Relaxed structures: In0.9375Al0.0625P/In0.8125Al0.1875As0.3125P0.6875 on InP(001)

Each layer is strained to the substrate's lattice, and an alloy is one quasirandom cell.

A superlattice of the two layers (Al5As9In43P39), relaxed in r2SCAN:
96
Lattice="8.3226 0 0 0 8.3226 0 0 0 35.0052" pbc="T T T"
In 0.009 0.008 0.792
In 4.159 0.049 0.754
In 4.149 4.112 0.766
In 0.019 4.153 0.768
P 2.093 0.023 2.249
P 6.235 0.014 2.226
P 6.244 4.147 2.214
P 2.085 4.138 2.254
In 6.246 2.083 3.703
In 2.091 6.243 3.683
In 6.234 6.238 3.666
In 2.08 2.078 3.756
P 4.169 6.242 5.143
P 8.317 6.243 5.126
P 4.187 2.08 5.197
P 8.299 2.079 5.199
In 4.187 4.184 6.631
In 8.297 4.189 6.625
In 4.188 8.299 6.635
In 8.296 8.294 6.629
P 2.079 4.164 8.045
P 6.244 4.269 8.142
P 6.245 8.215 8.148
P 2.078 8.32 8.052
In 2.076 2.084 9.499
In 6.244 2.084 9.494
In 2.077 6.238 9.503
Al 6.243 6.239 9.498
P 4.267 6.239 10.846
P 4.162 2.083 10.944
P 8.214 6.231 10.856
P 8.318 2.091 10.954
In 4.186 4.188 12.364
In 8.292 4.187 12.394
In 4.182 8.295 12.356
In 8.298 8.296 12.351
P 2.092 4.186 13.813
P 2.075 8.297 13.786
P 6.243 8.315 13.838
P 6.223 4.169 13.884
In 2.09 2.069 15.241
In 6.224 2.06 15.309
In 2.086 6.252 15.296
In 6.228 6.263 15.331
P 0.016 2.091 16.718
P 4.135 1.983 16.77
P 0.008 6.231 16.761
P 4.143 6.34 16.798
Al 4.112 0.007 18.111
In 4.15 4.154 18.145
In 0.042 0.016 18.182
In 0.004 4.144 18.221
P 2.217 0.014 19.537
As 6.107 0.015 19.543
P 2.113 4.149 19.645
P 6.204 4.146 19.633
In 2.161 6.272 21.038
In 2.188 2.051 21.081
In 6.13 2.099 21.13
In 6.164 6.223 21.082
As 0.012 2.068 22.511
As 0.014 6.256 22.505
P 4.141 2.076 22.74
As 4.144 6.246 22.743
Al 4.156 0.047 24.049
Al 4.111 4.113 24.023
In 0.052 4.162 24.045
In 8.319 0 24.067
P 2.189 0.007 25.392
P 6.127 0.008 25.393
P 2.206 4.154 25.427
As 6.126 4.155 25.423
In 6.185 2.024 26.936
In 2.141 2.066 26.888
In 2.149 6.257 26.876
In 6.179 6.3 26.923
P 0.016 2.08 28.286
P 0.017 6.242 28.281
P 4.145 1.98 28.461
P 4.145 6.344 28.458
In 0.055 0.003 29.747
Al 4.111 0 29.783
In 0.003 4.157 29.759
In 4.162 4.163 29.809
P 2.184 0.007 31.171
As 6.151 0.006 31.154
P 2.073 4.155 31.243
P 6.255 4.155 31.243
In 2.139 2.065 32.693
In 6.195 2.097 32.73
In 6.233 6.225 32.704
In 2.103 6.26 32.663
As 0.017 2.067 34.213
P 4.155 2.087 34.24
As 0.019 6.255 34.229
As 4.153 6.236 34.262
